Relaxed structures from a DFT study of one Rh atom on free-standing monolayer 1H-MoSe2 with O in place of one Se of the upper face

They can include metastable forms and reference structures, such as a clean host or a free molecule. Learned potentials proposed many of the starting structures, and made any amorphous part.

A slab (Mo27ORhSe53, net moment 3 μB), relaxed in r2SCAN+rVV10:
82
Lattice="14.8664 8.5831 0 -14.8664 8.5831 0 0 0 17" pbc="T T F"
Se 0.003 0.004 6.107
Se -1.663 2.835 6.32
Se 1.663 2.856 6.291
Se 4.965 2.868 6.332
Se -0.006 5.73 6.325
Se 3.302 5.722 6.339
Se -11.562 8.596 6.291
Se -8.26 8.584 6.34
Se 1.625 14.309 6.317
Se 4.961 14.298 6.324
Se -6.602 5.718 6.352
Se -3.306 5.704 6.357
Se 6.609 5.727 6.364
Se 9.933 5.736 6.429
Se -4.949 8.584 6.368
Se -1.661 8.587 6.364
Se 1.649 8.59 6.352
Se 4.958 8.589 6.366
Se 8.271 8.584 6.383
Se 11.574 8.551 6.412
Se -6.602 11.445 6.366
Se 6.606 11.436 6.363
Se 9.908 11.425 6.366
Se -3.298 11.458 6.386
Se -0.019 11.452 6.365
Se 3.287 11.452 6.355
Se -1.673 14.332 6.41
Mo -1.501 0.898 7.932
Mo 1.569 0.906 7.893
Mo 0.029 15.416 7.929
Mo -6.61 3.817 8.017
Mo -3.294 3.786 8.01
Mo 0.007 3.8 7.956
Mo 3.295 3.795 7.98
Mo 6.598 3.81 8.015
Mo -11.572 6.69 7.955
Mo -8.27 6.676 7.996
Mo -4.954 6.666 8.016
Mo -1.649 6.663 8.006
Mo 1.645 6.667 7.996
Mo 4.94 6.671 8.013
Mo 8.237 6.681 8.044
Mo -9.933 9.541 7.98
Mo -6.62 9.528 8.014
Mo -3.303 9.54 8.034
Mo 0 9.535 8.017
Mo 3.296 9.544 8.015
Mo 6.609 9.537 8.033
Mo 9.914 9.539 8.045
Mo -4.964 12.38 8.046
Mo -1.644 12.403 8.046
Mo 1.632 12.421 8.008
Mo 4.945 12.407 8.004
Mo -3.297 15.261 8.096
O 0.046 0.026 8.952
Se -1.585 2.8 9.626
Se 1.621 2.781 9.604
Se -9.939 5.744 9.643
Se 0.004 5.687 9.644
Se -11.648 8.596 9.603
Se 1.635 14.394 9.624
Se 4.929 2.847 9.653
Se -4.955 2.876 9.681
Se -6.621 5.729 9.667
Se -3.292 5.698 9.667
Se 3.282 5.693 9.654
Se 6.569 5.713 9.682
Se -8.296 8.58 9.654
Se -4.964 8.574 9.676
Se -1.647 8.567 9.674
Se 1.65 8.569 9.666
Se 4.942 8.582 9.675
Se 8.263 8.587 9.702
Se 11.689 8.725 9.734
Se -6.635 11.418 9.683
Se 0.015 11.439 9.681
Se -3.297 11.45 9.702
Se 3.288 11.467 9.665
Se 6.594 11.458 9.674
Se -1.458 14.345 9.735
Se 9.781 5.652 9.773
Rh -3.29 15.26 10.893

A slab (Mo27ORhSe53, net moment 3 μB), relaxed in r2SCAN+rVV10:
82
Lattice="14.8664 8.5831 0 -14.8664 8.5831 0 0 0 17" pbc="T T F"
Se -0.001 17.137 6.108
Se -11.581 8.581 6.32
Se 11.578 8.581 6.319
Se -3.305 11.421 6.34
Se -0.001 11.408 6.332
Se 3.303 11.421 6.34
Se -4.966 14.281 6.325
Se -1.642 14.274 6.292
Se 1.64 14.274 6.292
Se 4.964 14.281 6.325
Se -1.62 2.842 6.411
Se 1.617 2.842 6.411
Se -6.601 5.703 6.364
Se -3.297 5.686 6.386
Se -0.001 5.672 6.429
Se 3.296 5.687 6.385
Se 6.599 5.703 6.364
Se -8.275 8.569 6.357
Se -4.96 8.553 6.368
Se -1.655 8.554 6.366
Se 1.653 8.554 6.366
Se 4.958 8.553 6.367
Se 8.273 8.569 6.357
Se -9.928 11.432 6.366
Se -6.615 11.418 6.353
Se 6.613 11.418 6.353
Se 9.926 11.432 6.366
Mo -13.339 9.41 7.932
Mo 13.336 9.41 7.931
Mo -0.001 15.331 7.894
Mo -3.304 3.783 8.046
Mo 3.302 3.784 8.046
Mo -4.955 6.65 8.035
Mo -8.273 6.656 8.006
Mo -1.665 6.668 8.046
Mo 1.664 6.668 8.046
Mo 4.953 6.65 8.034
Mo 8.271 6.656 8.006
Mo -9.942 9.518 8.01
Mo -6.618 9.516 8.017
Mo -3.307 9.528 8.014
Mo -0.001 9.523 8.016
Mo 3.305 9.528 8.014
Mo 6.616 9.516 8.016
Mo 9.94 9.518 8.01
Mo -8.258 12.375 8.017
Mo -4.952 12.383 7.996
Mo -1.639 12.391 7.981
Mo 1.637 12.391 7.981
Mo 4.95 12.383 7.996
Mo 8.256 12.375 8.017
Mo -3.288 15.235 7.957
Mo 3.286 15.236 7.957
Mo -0.002 3.784 8.095
O -0.002 17.089 8.953
Se -11.65 8.531 9.626
Se 11.647 8.531 9.625
Se -4.924 14.294 9.644
Se -1.599 14.348 9.604
Se 1.597 14.348 9.604
Se 4.922 14.294 9.645
Se -1.714 2.651 9.736
Se 1.711 2.654 9.735
Se -6.626 5.702 9.675
Se -3.304 5.69 9.703
Se 3.302 5.691 9.703
Se 6.624 5.702 9.675
Se -8.288 8.561 9.667
Se -4.961 8.571 9.676
Se -1.663 8.596 9.684
Se 1.661 8.596 9.683
Se 4.959 8.571 9.676
Se 8.285 8.561 9.667
Se -9.901 11.411 9.682
Se -6.597 11.428 9.667
Se -0.001 11.45 9.653
Se 6.594 11.428 9.667
Se 9.898 11.411 9.682
Se -3.29 11.453 9.654
Se 3.288 11.453 9.654
Se 0 5.846 9.774
Rh -0.003 3.779 10.892

A slab (Mo27ORhSe53, net moment 3 μB), relaxed in r2SCAN+rVV10:
82
Lattice="14.8664 8.5831 0 -14.8664 8.5831 0 0 0 17" pbc="T T F"
Rh 0 15.181 6.151
Se -0.003 0.17 7.079
Se -11.543 8.606 7.437
Se 11.54 8.607 7.437
Se -1.792 14.247 7.359
Se 1.791 14.245 7.359
Se -4.971 2.873 7.511
Se -1.679 2.866 7.461
Se 1.676 2.865 7.461
Se 4.968 2.873 7.51
Se -9.87 5.718 7.492
Se -6.6 5.724 7.534
Se -3.309 5.72 7.524
Se -0.001 5.727 7.498
Se 3.307 5.72 7.524
Se 6.598 5.724 7.534
Se 9.868 5.719 7.492
Se -8.253 8.587 7.524
Se -4.961 8.576 7.538
Se -1.66 8.575 7.521
Se 1.657 8.574 7.522
Se 4.959 8.576 7.538
Se 8.25 8.587 7.524
Se -6.613 11.44 7.529
Se -3.322 11.421 7.505
Se -0.001 11.427 7.473
Se 3.32 11.42 7.505
Se 6.611 11.44 7.529
Mo 0 15.371 8.931
Mo -13.303 9.461 9.02
Mo 13.299 9.461 9.021
Mo -0.001 3.786 9.116
Mo -11.553 6.708 9.101
Mo 11.552 6.71 9.101
Mo -1.641 12.405 9.118
Mo 1.64 12.404 9.118
Mo -6.607 3.815 9.188
Mo -3.301 3.793 9.161
Mo 3.299 3.793 9.161
Mo 6.605 3.815 9.188
Mo -8.261 6.679 9.181
Mo -4.951 6.669 9.195
Mo -1.648 6.661 9.175
Mo 1.646 6.661 9.175
Mo 4.949 6.669 9.195
Mo 8.259 6.679 9.181
Mo -9.934 9.545 9.152
Mo -6.612 9.538 9.192
Mo -3.304 9.537 9.184
Mo -0.001 9.54 9.162
Mo 3.302 9.537 9.184
Mo 6.61 9.538 9.193
Mo 9.931 9.545 9.153
Mo -4.951 12.407 9.167
Mo 4.949 12.406 9.168
O -0.002 17.121 9.977
Se -1.564 14.416 10.68
Se 1.562 14.415 10.68
Se -1.605 2.748 10.756
Se 1.603 2.748 10.756
Se -9.952 5.745 10.811
Se -6.614 5.723 10.848
Se -3.287 5.691 10.837
Se -0.001 5.67 10.813
Se 3.285 5.691 10.837
Se 6.611 5.723 10.848
Se 9.95 5.746 10.81
Se -11.673 8.593 10.756
Se -8.294 8.591 10.834
Se -4.953 8.585 10.849
Se -1.643 8.579 10.831
Se 1.64 8.579 10.831
Se 4.951 8.585 10.85
Se 8.291 8.591 10.834
Se 11.67 8.594 10.757
Se -9.93 11.431 10.831
Se 9.927 11.432 10.831
Se -6.596 11.454 10.841
Se -3.275 11.477 10.816
Se -0.001 11.478 10.794
Se 3.273 11.476 10.816
Se 6.594 11.454 10.841

A slab (Mo27ORhSe53, net moment 3 μB), relaxed in r2SCAN+rVV10:
82
Lattice="14.8664 8.5831 0 -14.8664 8.5831 0 0 0 17" pbc="T T F"
Rh -0.001 1.977 5.989
Se -0.001 17.146 7.37
Se -1.628 2.849 7.627
Se 1.626 2.848 7.628
Se -11.578 8.596 7.631
Se 11.577 8.596 7.631
Se -1.631 14.292 7.649
Se 1.629 14.291 7.649
Se -4.966 2.866 7.668
Se 4.964 2.866 7.669
Se -6.612 5.727 7.688
Se -3.308 5.727 7.688
Se -0.001 5.734 7.676
Se 3.306 5.727 7.688
Se 6.609 5.727 7.688
Se -8.269 8.587 7.682
Se -4.958 8.586 7.697
Se -1.655 8.582 7.7
Se 1.652 8.582 7.7
Se 4.956 8.586 7.697
Se 8.267 8.587 7.682
Se -6.603 11.443 7.689
Se -3.297 11.443 7.691
Se -0.001 11.432 7.688
Se 3.295 11.443 7.691
Se 6.6 11.443 7.689
Se -4.954 14.301 7.667
Se 4.952 14.301 7.667
Mo -13.327 9.463 9.228
Mo 13.325 9.464 9.228
Mo -3.308 3.799 9.321
Mo -0.001 3.811 9.317
Mo 3.306 3.799 9.321
Mo 6.607 3.814 9.34
Mo -8.276 6.679 9.337
Mo -4.958 6.674 9.349
Mo -1.65 6.665 9.348
Mo 1.647 6.665 9.348
Mo 4.956 6.674 9.349
Mo 8.274 6.679 9.337
Mo -9.944 9.544 9.32
Mo -6.619 9.538 9.348
Mo 6.616 9.538 9.348
Mo 9.942 9.544 9.32
Mo -4.948 12.405 9.342
Mo -1.64 12.408 9.339
Mo 1.637 12.408 9.339
Mo 4.945 12.405 9.342
Mo 8.257 12.397 9.34
Mo -3.28 15.269 9.296
Mo -0.001 15.348 9.26
Mo 3.278 15.269 9.296
Mo -3.305 9.54 9.356
Mo -0.001 9.535 9.357
Mo 3.303 9.54 9.356
O -0.001 17.147 10.234
Se -1.62 2.769 10.937
Se 1.618 2.769 10.937
Se -11.666 8.591 10.941
Se 11.664 8.591 10.94
Se -4.942 2.855 10.988
Se 4.939 2.855 10.988
Se -9.949 5.743 10.982
Se -6.621 5.723 10.999
Se -3.302 5.693 10.997
Se -0.001 5.694 11.002
Se 3.299 5.692 10.997
Se 6.619 5.723 10.999
Se 9.947 5.743 10.982
Se -8.298 8.589 10.991
Se -4.965 8.583 11.008
Se -1.655 8.575 11.011
Se 1.653 8.575 11.011
Se 4.963 8.583 11.008
Se 8.296 8.589 10.991
Se -6.606 11.451 11.001
Se -3.293 11.463 11.004
Se -0.001 11.457 11.006
Se 3.291 11.463 11.004
Se 6.604 11.451 11.001
Se -1.605 14.374 10.96
Se 1.603 14.374 10.96

A slab (Mo27ORhSe53, net moment 3 μB), relaxed in r2SCAN+rVV10:
82
Lattice="14.8664 8.5831 0 -14.8664 8.5831 0 0 0 17" pbc="T T F"
Se -0.001 0.128 6.445
Se -1.675 2.888 6.703
Se 1.673 2.888 6.703
Se -4.949 2.856 6.754
Se 4.947 2.856 6.754
Se -6.589 5.716 6.762
Se -3.287 5.745 6.766
Se 3.285 5.745 6.766
Se 6.587 5.716 6.762
Se -0.001 5.771 6.762
Se -11.561 8.539 6.787
Se 11.559 8.539 6.787
Se -8.269 8.585 6.778
Se -4.946 8.594 6.808
Se 4.944 8.595 6.808
Se 8.267 8.585 6.778
Se -6.611 11.437 6.796
Se 6.609 11.437 6.796
Se -4.962 14.286 6.841
Se 4.96 14.286 6.842
Se -1.629 8.643 6.861
Se 1.627 8.643 6.861
Se -3.293 11.459 6.895
Se 3.291 11.459 6.895
Se -1.667 14.294 7.009
Se 1.664 14.294 7.01
Se -0.001 11.557 7.098
Mo -1.568 0.963 8.313
Mo 1.566 0.963 8.313
Mo -6.581 3.808 8.428
Mo -3.294 3.814 8.403
Mo -0.001 3.818 8.366
Mo 3.292 3.814 8.403
Mo 6.579 3.808 8.428
Mo -8.214 6.675 8.436
Mo -4.945 6.66 8.432
Mo 4.943 6.66 8.432
Mo 8.212 6.676 8.436
Mo -9.94 9.55 8.428
Mo -6.633 9.529 8.45
Mo 6.631 9.529 8.45
Mo 9.938 9.55 8.428
Mo -0.001 15.619 8.38
Mo -1.651 6.679 8.452
Mo 1.649 6.679 8.452
Mo -3.33 9.522 8.513
Mo 3.328 9.522 8.513
Mo -5.008 12.363 8.509
Mo 5.006 12.363 8.509
Mo -11.483 6.688 8.55
Mo 11.48 6.688 8.55
Mo -0.001 9.532 8.578
Mo -1.835 12.358 8.738
Mo 1.833 12.358 8.738
O -0.001 0.173 9.352
Rh -0.001 14.081 9.942
Se -1.611 2.821 10.026
Se 1.609 2.821 10.026
Se -4.921 2.866 10.081
Se 4.919 2.866 10.081
Se -9.755 5.716 10.139
Se -6.571 5.707 10.093
Se -3.294 5.693 10.088
Se -0.001 5.681 10.079
Se 3.292 5.693 10.088
Se 6.569 5.707 10.093
Se 9.752 5.717 10.139
Se -5.005 8.534 10.118
Se 5.003 8.534 10.118
Se -8.293 8.587 10.094
Se 8.291 8.587 10.094
Se -11.653 8.66 10.079
Se 11.651 8.66 10.079
Se -6.691 11.418 10.123
Se 6.689 11.418 10.123
Se -1.678 8.534 10.171
Se 1.676 8.534 10.171
Se -3.487 11.323 10.267
Se 3.485 11.323 10.267
Se -0.001 11.393 10.309
Se -2.243 14.178 10.555
Se 2.241 14.178 10.555

A slab (Mo27ORhSe53, net moment 3 μB), relaxed in r2SCAN+rVV10:
82
Lattice="14.8664 8.5831 0 -14.8664 8.5831 0 0 0 17" pbc="T T F"
Se 0.059 0.281 6.641
Se 1.675 3.216 6.746
Se 4.924 2.862 6.941
Se -1.672 2.97 6.891
Se -0.038 5.87 6.921
Se -3.476 11.296 6.93
Se -1.838 14.082 6.931
Se 1.717 14.176 6.917
Se 5.041 14.194 6.898
Se -6.618 5.664 6.98
Se -3.345 5.73 6.958
Se 6.605 5.709 6.976
Se 3.335 5.829 6.951
Se -8.338 8.536 6.967
Se -5.054 8.515 6.974
Se 8.316 8.549 6.989
Se 11.66 8.536 6.967
Se -11.683 8.57 6.956
Se -1.717 8.591 6.975
Se 1.659 8.617 6.975
Se 5.004 8.58 6.984
Se -6.691 11.386 6.974
Se -0.052 11.375 7.013
Se 3.347 11.373 6.966
Se 6.64 11.383 6.991
Se 9.925 11.4 6.97
Se -5.011 14.232 6.974
Mo 1.553 1.463 8.428
Mo -1.503 1.067 8.506
Mo 0.005 3.962 8.538
Mo 1.169 16.195 8.471
Mo -3.304 3.824 8.605
Mo 6.55 3.793 8.626
Mo 3.288 3.905 8.577
Mo -8.287 6.615 8.632
Mo -4.997 6.63 8.638
Mo 8.258 6.637 8.64
Mo -1.703 6.7 8.618
Mo 1.647 6.724 8.614
Mo 4.98 6.692 8.639
Mo -9.992 9.539 8.592
Mo -6.699 9.478 8.635
Mo -3.422 9.464 8.641
Mo -0.032 9.494 8.639
Mo 3.344 9.512 8.65
Mo 9.996 9.498 8.625
Mo -1.897 12.183 8.633
Mo -5.04 12.307 8.637
Mo 1.728 12.274 8.644
Mo 4.981 12.346 8.646
Mo 8.278 12.346 8.642
Rh -0.171 14.255 8.613
Mo 3.488 15.08 8.6
Mo -3.337 15.166 8.612
Mo 6.659 9.495 8.653
O 0.137 0.411 9.525
Se -11.809 8.591 10.115
Se -1.592 2.893 10.221
Se 11.775 8.553 10.203
Se 4.875 2.847 10.257
Se 1.609 3.06 10.283
Se -6.623 5.671 10.298
Se -3.323 5.701 10.287
Se 6.6 5.695 10.298
Se -0.03 5.791 10.26
Se 3.305 5.769 10.275
Se -5.059 8.513 10.306
Se 8.344 8.549 10.295
Se -8.379 8.55 10.274
Se -1.713 8.566 10.293
Se 1.65 8.584 10.297
Se 5 8.566 10.315
Se -3.472 11.303 10.347
Se -6.703 11.389 10.294
Se -0.057 11.378 10.269
Se 3.34 11.382 10.332
Se 6.644 11.392 10.308
Se 9.963 11.398 10.282
Se -1.827 14.106 10.305
Se -4.988 14.243 10.287
Se 1.682 14.248 10.291
Se 5.007 14.229 10.359

A slab (Mo27ORhSe53, net moment 3 μB), relaxed in r2SCAN+rVV10:
82
Lattice="14.8664 8.5831 0 -14.8664 8.5831 0 0 0 17" pbc="T T F"
Se -2.254 14.129 6.59
Se 2.252 14.127 6.588
Se -0.002 0.035 6.844
Se -3.479 11.323 6.921
Se 3.477 11.322 6.921
Se -0.001 11.414 6.857
Se -1.67 2.899 6.992
Se 1.668 2.898 6.992
Se -9.752 5.708 7.032
Se -0.001 5.736 7.015
Se 9.75 5.709 7.033
Se -11.551 8.635 6.997
Se -1.682 8.559 6.989
Se 1.681 8.558 6.989
Se 11.548 8.636 6.998
Se -4.953 2.869 7.065
Se 4.95 2.869 7.065
Se -6.578 5.71 7.083
Se -3.316 5.72 7.052
Se 3.314 5.72 7.052
Se 6.576 5.71 7.083
Se -5.006 8.542 7.063
Se 5.004 8.542 7.063
Se -8.266 8.582 7.076
Se 8.263 8.582 7.077
Se -6.678 11.418 7.06
Se 6.676 11.418 7.06
Rh 0 14.138 7.165
Mo -1.82 12.366 8.445
Mo 1.817 12.365 8.444
Mo -1.573 0.975 8.594
Mo 1.569 0.974 8.593
Mo -11.502 6.682 8.59
Mo 11.499 6.683 8.592
Mo -0.001 9.539 8.589
Mo -6.584 3.809 8.744
Mo -3.289 3.814 8.707
Mo -0.001 3.816 8.658
Mo 3.287 3.814 8.707
Mo 6.582 3.809 8.744
Mo -8.218 6.679 8.74
Mo -4.946 6.661 8.738
Mo -1.651 6.681 8.68
Mo 1.649 6.681 8.68
Mo 4.944 6.66 8.738
Mo 8.216 6.679 8.741
Mo -9.937 9.545 8.711
Mo -6.63 9.53 8.735
Mo -3.328 9.521 8.667
Mo 3.326 9.52 8.667
Mo 6.628 9.53 8.736
Mo 9.935 9.546 8.712
Mo -5.001 12.367 8.675
Mo 4.999 12.367 8.675
Mo -0.001 15.582 8.819
O -0.002 0.212 9.695
Se -0.001 11.55 10.082
Se -1.67 14.309 10.192
Se 1.667 14.308 10.191
Se -1.612 2.816 10.324
Se 1.609 2.816 10.324
Se -0.001 5.718 10.33
Se -11.666 8.571 10.286
Se -1.621 8.622 10.301
Se 1.619 8.622 10.301
Se 11.663 8.571 10.287
Se -3.283 11.459 10.283
Se 3.281 11.458 10.283
Se -4.94 14.305 10.325
Se 4.937 14.305 10.324
Se -4.918 2.853 10.386
Se 4.915 2.852 10.385
Se -6.588 5.715 10.412
Se -3.266 5.72 10.373
Se 3.264 5.72 10.372
Se 6.586 5.715 10.412
Se -8.292 8.59 10.393
Se -4.942 8.588 10.373
Se 4.94 8.588 10.374
Se 8.289 8.591 10.394
Se -6.612 11.442 10.386
Se 6.61 11.443 10.386

A slab (Mo27ORhSe53, net moment 3 μB), relaxed in r2SCAN+rVV10:
82
Lattice="14.8664 8.5831 0 -14.8664 8.5831 0 0 0 17" pbc="T T F"
Se -0.012 17.145 6.276
Se -1.673 2.854 6.434
Se 1.65 2.854 6.434
Se -11.578 8.595 6.446
Se 11.556 8.595 6.446
Se 4.948 2.863 6.474
Se -6.616 5.725 6.484
Se -3.314 5.721 6.481
Se -0.011 5.731 6.466
Se 3.291 5.721 6.481
Se 6.593 5.724 6.484
Se 9.895 5.718 6.469
Se -8.276 8.589 6.483
Se -4.966 8.587 6.493
Se -1.662 8.59 6.496
Se 1.639 8.59 6.496
Se 4.943 8.587 6.493
Se 8.253 8.589 6.483
Se -6.615 11.445 6.489
Se -0.012 11.445 6.5
Se 6.592 11.445 6.489
Se 9.896 11.446 6.474
Se -3.302 11.452 6.498
Se 3.279 11.452 6.498
Se -1.637 14.311 6.494
Se 1.614 14.311 6.494
Se 4.949 14.301 6.469
Mo -1.584 0.916 8.039
Mo 1.561 0.916 8.039
Mo -3.305 3.797 8.124
Mo -0.011 3.795 8.094
Mo 3.282 3.797 8.124
Mo 6.593 3.815 8.141
Mo -11.57 6.686 8.116
Mo -8.274 6.679 8.137
Mo -4.963 6.672 8.144
Mo -1.661 6.668 8.139
Mo 1.638 6.668 8.139
Mo 4.941 6.671 8.144
Mo 8.251 6.679 8.137
Mo 11.547 6.686 8.116
Mo -9.944 9.542 8.13
Mo -6.625 9.538 8.147
Mo 6.602 9.538 8.146
Mo 9.921 9.542 8.13
Mo -4.964 12.406 8.146
Mo 4.941 12.406 8.146
Mo 8.251 12.398 8.141
Mo -0.011 15.372 8.091
Mo -3.315 9.54 8.153
Mo -0.011 9.539 8.159
Mo 3.293 9.54 8.153
Mo -1.65 12.406 8.16
Mo 1.628 12.405 8.16
O -0.011 0.034 9.096
Se -1.625 2.789 9.746
Se 1.602 2.789 9.746
Se 4.929 2.857 9.791
Se -9.925 5.737 9.793
Se -6.621 5.724 9.798
Se -3.306 5.699 9.793
Se -0.011 5.687 9.781
Se 3.283 5.699 9.793
Se 6.598 5.724 9.798
Se 9.902 5.738 9.793
Se -11.666 8.597 9.753
Se -8.295 8.588 9.794
Se -4.972 8.58 9.804
Se -1.665 8.572 9.807
Se 1.642 8.572 9.807
Se 4.949 8.58 9.804
Se 8.272 8.588 9.794
Se 11.643 8.597 9.753
Se -6.621 11.448 9.801
Se 6.598 11.448 9.801
Se 9.915 11.44 9.791
Se -3.314 11.453 9.811
Se -0.011 11.452 9.823
Se 3.291 11.453 9.811
Se -1.742 14.336 9.863
Se 1.719 14.335 9.863
Rh -0.011 15.742 10.724

A slab (Mo27ORhSe53, net moment 3 μB), relaxed in r2SCAN+rVV10:
82
Lattice="14.8664 8.5831 0 -14.8664 8.5831 0 0 0 17" pbc="T T F"
Se 0.197 0.578 6.508
Se -2.134 13.801 6.615
Se -1.671 3.049 6.935
Se 11.531 8.616 6.874
Se 1.755 3.003 7.048
Se 9.7 5.612 6.961
Rh -1.124 15.842 6.986
Se -4.973 2.894 7.059
Se -9.886 5.717 7.13
Se -6.612 5.723 7.147
Se 6.551 5.703 7.132
Se -3.321 5.763 7.124
Se 0.019 5.792 7.098
Se 3.322 5.754 7.144
Se -11.49 8.595 7.077
Se -1.661 8.568 7.138
Se 1.673 8.58 7.134
Se 4.956 8.581 7.138
Se 8.227 8.577 7.067
Se -3.416 11.274 7.088
Se -9.898 11.445 7.146
Se -6.67 11.379 7.135
Se 0.033 11.384 7.065
Se 3.325 11.435 7.124
Se 6.605 11.446 7.126
Se 1.682 14.307 7.098
Se -4.992 8.541 7.165
Se -8.259 8.567 7.162
Mo -1.51 1.079 8.414
Mo -3.425 15.125 8.453
Mo 1.642 1.01 8.585
Mo -1.689 12.295 8.635
Mo -3.288 3.81 8.717
Mo 0.009 3.841 8.686
Mo 8.246 6.66 8.73
Mo 9.942 9.533 8.653
Mo -5.004 12.367 8.733
Mo 1.641 12.397 8.739
Mo 0.208 15.456 8.749
Mo 3.329 3.843 8.796
Mo -11.55 6.679 8.765
Mo -8.258 6.663 8.815
Mo -4.965 6.652 8.819
Mo -1.646 6.668 8.786
Mo 1.662 6.684 8.798
Mo 4.954 6.688 8.812
Mo -9.917 9.539 8.8
Mo -6.625 9.51 8.83
Mo -3.329 9.481 8.812
Mo 0.009 9.526 8.776
Mo 3.314 9.539 8.795
Mo 6.623 9.532 8.771
Mo -8.269 12.389 8.808
Mo 4.96 12.4 8.792
Mo 8.272 12.384 8.774
O 0.054 0.114 9.481
Se 11.75 8.521 10.09
Se -1.608 14.356 10.118
Se -1.598 2.757 10.294
Se -4.9 14.32 10.328
Se 1.614 2.808 10.356
Se -3.284 5.666 10.435
Se 0.004 5.683 10.421
Se 6.634 5.737 10.445
Se -11.677 8.616 10.382
Se 8.345 8.582 10.37
Se 6.624 11.431 10.438
Se 9.963 11.379 10.372
Se -3.3 11.458 10.389
Se -0.04 11.469 10.379
Se 3.28 11.461 10.43
Se 4.948 2.858 10.47
Se -6.607 5.68 10.468
Se 3.302 5.729 10.474
Se -8.29 8.568 10.482
Se -4.966 8.552 10.492
Se -1.637 8.566 10.454
Se 1.654 8.593 10.454
Se 4.981 8.602 10.457
Se -6.602 11.446 10.458
Se 1.678 14.305 10.467
Se 4.941 14.308 10.454

A slab (Mo27ORhSe53, net moment 3 μB), relaxed in r2SCAN+rVV10:
82
Lattice="14.8664 8.5831 0 -14.8664 8.5831 0 0 0 17" pbc="T T F"
Se -11.399 8.511 6.618
Se -4.921 2.861 6.848
Se 4.975 2.881 6.765
Se 1.663 2.973 6.847
Se -6.572 5.702 6.809
Se 6.601 5.739 6.763
Se 3.303 5.762 6.816
Se -4.913 8.544 6.795
Se -8.186 8.556 6.756
Se -1.629 8.558 6.833
Se 1.647 8.588 6.827
Se 4.941 8.619 6.791
Se 8.247 8.597 6.792
Se 11.524 8.573 6.783
Se -6.587 11.425 6.755
Se -3.293 11.418 6.776
Se 0.012 11.45 6.816
Se 3.287 11.472 6.812
Se 6.615 11.458 6.801
Se -4.976 14.289 6.765
Se -1.665 14.297 6.794
Se 1.595 14.344 6.823
Se 4.963 14.29 6.8
Se 0.04 0.034 6.861
Se -3.266 5.674 6.865
Se -0.001 5.691 6.9
Se -1.598 2.79 7.009
Mo -12.905 9.566 8.299
Mo -11.554 6.715 8.435
Mo -8.234 6.67 8.442
Mo 4.973 6.711 8.443
Mo 8.245 6.669 8.429
Mo 11.51 6.658 8.444
Mo -9.84 9.52 8.395
Mo -6.571 9.524 8.429
Mo -8.231 12.399 8.411
Mo -4.955 12.378 8.421
Mo 3.363 3.858 8.467
Mo -4.935 6.659 8.483
Mo -1.644 6.679 8.528
Mo 1.655 6.704 8.51
Mo -3.294 9.529 8.459
Mo 0.007 9.55 8.484
Mo 9.888 9.511 8.478
Mo 3.298 9.565 8.47
Mo 6.596 9.552 8.452
Mo -1.672 12.382 8.451
Mo 1.646 12.44 8.477
Mo 4.956 12.4 8.462
Mo 8.262 12.389 8.478
Mo -0.102 15.272 8.485
Mo -3.306 3.792 8.551
Mo 13.068 9.334 8.583
Mo 0.043 3.891 8.669
O -0.587 16.788 9.765
Rh 0.433 1.266 9.9
Se -9.911 5.737 10.095
Se -6.609 5.72 10.126
Se 6.615 5.713 10.087
Se 3.366 5.779 10.125
Se -11.471 8.596 10.088
Se -8.22 8.581 10.087
Se -4.946 8.584 10.116
Se -1.654 8.617 10.148
Se 1.665 8.625 10.149
Se 4.958 8.606 10.114
Se 8.217 8.562 10.108
Se -9.843 11.43 10.07
Se -6.597 11.435 10.079
Se -3.322 11.437 10.105
Se 6.598 11.446 10.125
Se -0.006 11.473 10.125
Se 3.297 11.479 10.129
Se -4.993 14.268 10.09
Se -1.723 14.258 10.12
Se 1.611 14.397 10.111
Se -3.31 5.722 10.18
Se 0.002 5.833 10.238
Se 11.415 8.479 10.208
Se 9.876 11.416 10.157
Se -1.695 2.796 10.255
Se 1.795 3.187 10.382
